Relaxed point defects in ZrAl8C7 (R-3m)

Each is one defect in a periodic cell, named by the atoms that it adds and removes. Nearby atoms may have rearranged, and its site needn't be the most stable one. Unless it was free, the lattice is the bulk crystal's, which may come from another functional.

Al in place of one Zr atom (Al129C112Zr15, charge -1), relaxed in r2SCAN:
256
Lattice="-13.3709 0 0 -6.6855 -11.5796 0 -6.6855 3.8599 19.2756" pbc="T T T"
Zr -16.757 -11.577 0.001
Al -6.684 -11.578 0
Zr -15.051 -8.689 0.003
Zr -11.692 -8.691 0.004
Zr -8.335 -8.723 0
Zr -5.036 -8.722 0.002
Zr -13.37 -5.779 0.007
Zr -10.028 -5.79 0
Zr -3.343 -5.789 0
Zr -11.724 -2.857 0
Zr -6.685 0 0
C -18.415 -10.63 1.368
C -15.045 -10.613 1.38
C -11.696 -10.615 1.379
C -8.326 -10.633 1.367
C -16.714 -7.721 1.38
C -13.371 -7.72 1.379
C -10.03 -7.723 1.38
C -6.688 -7.729 1.373
C -15.042 -4.822 1.38
C -11.702 -4.823 1.381
C -8.36 -4.827 1.377
C -5.016 -4.828 1.375
C -13.372 -1.893 1.368
C -10.038 -1.925 1.372
C -6.687 -1.93 1.376
C -3.335 -1.927 1.372
Al -16.725 -9.655 2.305
Al -10.016 -9.655 2.304
Al -6.685 -9.698 2.3
Al -13.369 -9.649 2.311
Al -15.04 -6.754 2.312
Al -11.7 -6.754 2.312
Al -8.36 -6.766 2.305
Al -5.012 -6.767 2.304
Al -10.038 -3.854 2.305
Al -6.686 -3.86 2.305
Al -3.333 -3.855 2.304
Al -13.37 -3.848 2.305
Al -8.367 -0.956 2.305
Al -5.004 -0.958 2.305
Al -11.743 -0.937 2.299
Al -1.628 -0.938 2.299
C -16.716 -9.651 4.233
C -13.371 -9.651 4.237
C -10.026 -9.651 4.232
C -20.057 -9.65 4.236
C -18.386 -6.755 4.232
C -15.043 -6.754 4.238
C -11.7 -6.755 4.239
C -8.357 -6.755 4.233
C -16.714 -3.86 4.232
C -13.371 -3.857 4.232
C -10.028 -3.859 4.233
C -6.686 -3.86 4.232
C -15.043 -0.965 4.236
C -11.7 -0.965 4.235
C -8.358 -0.965 4.232
C -5.014 -0.966 4.233
Al -18.387 -10.615 4.563
Al -15.043 -10.614 4.561
Al -11.697 -10.615 4.561
Al -8.353 -10.616 4.563
Al -16.714 -7.721 4.561
Al -13.371 -7.72 4.563
Al -10.027 -7.721 4.561
Al -6.686 -7.723 4.555
Al -15.041 -4.823 4.561
Al -11.699 -4.823 4.561
Al -8.357 -4.825 4.559
Al -5.013 -4.825 4.559
Al -13.37 -1.926 4.563
Al -10.032 -1.927 4.555
Al -6.685 -1.929 4.559
Al -3.339 -1.928 4.556
Al -10.025 -9.65 6.385
Al -20.055 -9.648 6.384
Al -16.713 -9.65 6.385
Al -13.369 -9.65 6.386
Al -18.385 -6.755 6.383
Al -15.041 -6.754 6.387
Al -11.697 -6.754 6.387
Al -8.353 -6.755 6.384
Al -16.712 -3.858 6.383
Al -13.369 -3.858 6.385
Al -10.026 -3.858 6.383
Al -6.684 -3.859 6.383
Al -15.042 -0.965 6.384
Al -11.697 -0.965 6.383
Al -8.357 -0.966 6.383
Al -5.012 -0.965 6.384
C -20.054 -7.718 6.729
C -16.712 -7.719 6.727
C -13.369 -7.719 6.728
C -10.025 -7.719 6.728
C -18.382 -4.824 6.727
C -15.04 -4.823 6.727
C -11.697 -4.823 6.728
C -8.354 -4.824 6.727
C -16.712 -1.929 6.729
C -13.369 -1.928 6.73
C -10.025 -1.929 6.729
C -6.683 -1.929 6.727
C -15.039 0.966 6.73
C -11.697 0.966 6.73
C -8.355 0.966 6.727
C -5.011 0.966 6.727
Al -20.056 -7.72 8.643
Al -16.714 -7.719 8.643
Al -13.371 -7.719 8.643
Al -10.027 -7.719 8.643
Al -18.385 -4.824 8.642
Al -15.043 -4.824 8.643
Al -11.699 -4.824 8.643
Al -8.356 -4.825 8.642
Al -16.714 -1.929 8.643
Al -13.371 -1.929 8.644
Al -10.028 -1.93 8.643
Al -6.686 -1.93 8.642
Al -15.042 0.965 8.644
Al -11.7 0.965 8.644
Al -8.358 0.965 8.643
Al -5.014 0.965 8.642
C -18.385 -6.754 9.637
C -15.043 -6.754 9.636
C -11.699 -6.754 9.636
C -8.356 -6.754 9.638
C -16.715 -3.859 9.637
C -13.371 -3.86 9.637
C -10.028 -3.86 9.637
C -6.686 -3.86 9.637
C -15.043 -0.965 9.639
C -11.699 -0.965 9.639
C -8.357 -0.965 9.638
C -5.015 -0.965 9.637
C -13.371 1.93 9.64
C -10.028 1.93 9.637
C -6.686 1.93 9.635
C -3.343 1.93 9.637
Al -21.729 -8.684 10.632
Al -18.385 -8.684 10.632
Al -15.042 -8.684 10.631
Al -11.701 -8.685 10.631
Al -20.057 -5.79 10.633
Al -16.714 -5.79 10.632
Al -13.371 -5.79 10.631
Al -10.028 -5.79 10.632
Al -18.386 -2.895 10.633
Al -15.043 -2.896 10.632
Al -11.7 -2.896 10.632
Al -8.357 -2.895 10.633
Al -16.715 0 10.632
Al -13.371 0 10.631
Al -10.028 0 10.632
Al -6.686 0.001 10.632
C -21.731 -8.685 12.548
C -18.388 -8.685 12.548
C -15.045 -8.685 12.545
C -11.703 -8.685 12.545
C -20.059 -5.791 12.548
C -16.717 -5.79 12.546
C -13.374 -5.792 12.545
C -10.03 -5.791 12.546
C -18.388 -2.896 12.548
C -15.045 -2.897 12.547
C -11.703 -2.897 12.547
C -8.36 -2.896 12.548
C -16.717 0 12.547
C -13.374 -0.001 12.546
C -10.03 0 12.547
C -6.689 -0.001 12.546
Al -21.731 -6.754 12.891
Al -18.386 -6.754 12.892
Al -15.045 -6.754 12.892
Al -11.7 -6.754 12.891
Al -20.059 -3.86 12.892
Al -16.716 -3.861 12.892
Al -13.373 -3.862 12.89
Al -10.03 -3.862 12.891
Al -18.389 -0.964 12.891
Al -15.045 -0.965 12.888
Al -11.701 -0.965 12.888
Al -8.358 -0.965 12.892
Al -16.717 1.931 12.89
Al -13.373 1.93 12.889
Al -10.029 1.931 12.89
Al -6.688 1.929 12.891
Al -23.403 -5.792 14.719
Al -20.057 -5.79 14.716
Al -16.711 -5.792 14.72
Al -13.372 -5.793 14.712
Al -21.729 -2.894 14.716
Al -18.385 -2.895 14.717
Al -15.043 -2.897 14.714
Al -11.701 -2.897 14.714
Al -20.057 0.003 14.72
Al -16.716 0.002 14.714
Al -13.371 0 14.712
Al -10.028 0.001 14.714
Al -18.389 2.896 14.712
Al -15.045 2.895 14.714
Al -11.699 2.895 14.714
Al -8.356 2.896 14.712
C -21.728 -6.754 15.042
C -18.385 -6.754 15.043
C -15.042 -6.755 15.04
C -11.7 -6.754 15.039
C -20.057 -3.859 15.043
C -16.714 -3.86 15.042
C -13.371 -3.862 15.043
C -10.028 -3.86 15.043
C -18.385 -0.965 15.042
C -15.042 -0.965 15.036
C -11.699 -0.965 15.037
C -8.356 -0.964 15.043
C -16.716 1.932 15.043
C -13.372 1.931 15.038
C -10.027 1.931 15.042
C -6.686 1.931 15.039
Al -25.114 -6.781 16.976
Al -21.738 -6.762 16.97
Al -18.376 -6.763 16.971
Al -14.999 -6.783 16.976
Al -23.409 -3.863 16.971
Al -20.056 -3.859 16.971
Al -16.704 -3.865 16.971
Al -13.373 -3.872 16.97
Al -21.73 -0.952 16.971
Al -18.382 -0.954 16.97
Al -15.043 -0.965 16.963
Al -11.702 -0.966 16.963
Al -16.727 1.935 16.971
Al -13.373 1.93 16.964
Al -10.018 1.935 16.97
Al -20.058 1.98 16.976
C -23.407 -5.793 17.902
C -20.055 -5.79 17.9
C -16.704 -5.794 17.902
C -13.37 -5.827 17.908
C -21.726 -2.892 17.9
C -18.382 -2.893 17.899
C -15.04 -2.896 17.895
C -11.701 -2.898 17.896
C -20.054 0.01 17.9
C -16.712 0.004 17.896
C -13.372 0.001 17.893
C -10.029 0.001 17.896
C -18.416 2.914 17.909
C -15.046 2.895 17.896
C -11.697 2.894 17.896
C -8.329 2.91 17.907
Zr -13.372 -1.937 19.268
Zr -15.048 0.969 19.271
Zr -11.693 0.968 19.272
Zr -8.333 1.001 19.272
Zr -9.984 3.859 19.273
